Relaxed crystal structures

AlSe (P63/mmc), relaxed in optB86b-vdW:
{"group": "P6_3/mmc", "cell": {"a": 3.756, "c": 16.446}, "sites": [["Al", "4f", "1/3", "2/3", 0.1716], ["Se", "4f", "1/3", "2/3", 0.6002]]}

InS (P63/mmc), relaxed in optB86b-vdW:
{"group": "P6_3/mmc", "cell": {"a": 3.884, "c": 16.309}, "sites": [["In", "4f", "1/3", "2/3", 0.1642], ["S", "4f", "1/3", "2/3", 0.5912]]}

GaSe (P63/mmc), relaxed in optB86b-vdW:
{"group": "P6_3/mmc", "cell": {"a": 3.787, "c": 16.108}, "sites": [["Ga", "4f", "1/3", "2/3", 0.1739], ["Se", "4f", "1/3", "2/3", 0.6004]]}

AlS (P63/mmc), relaxed in optB86b-vdW:
{"group": "P6_3/mmc", "cell": {"a": 3.568, "c": 15.851}, "sites": [["Al", "4f", "1/3", "2/3", 0.1683], ["S", "4f", "1/3", "2/3", 0.6008]]}

AlTe (P63/mmc), relaxed in optB86b-vdW:
{"group": "P6_3/mmc", "cell": {"a": 4.089, "c": 17.316}, "sites": [["Al", "4f", "1/3", "2/3", 0.1759], ["Te", "4f", "1/3", "2/3", 0.6011]]}

BTe (P63/mmc), relaxed in optB86b-vdW:
{"group": "P6_3/mmc", "cell": {"a": 3.56, "c": 15.142}, "sites": [["B", "4f", "1/3", "2/3", 0.1936], ["Te", "4f", "1/3", "2/3", 0.6233]]}

BS (P63/mmc), relaxed in optB86b-vdW:
{"group": "P6_3/mmc", "cell": {"a": 3.041, "c": 13.68}, "sites": [["B", "4f", "1/3", "2/3", 0.187], ["S", "4f", "1/3", "2/3", 0.6245]]}

BS (R3m), relaxed in optB86b-vdW:
{"group": "R3m", "cell": {"a": 3.042, "c": 20.533}, "sites": [["B", "3a", 0, 0, 0.0419], ["B", "3a", 0, 0, 0.958], ["S", "3a", 0, 0, 0.4169], ["S", "3a", 0, 0, 0.2497]]}
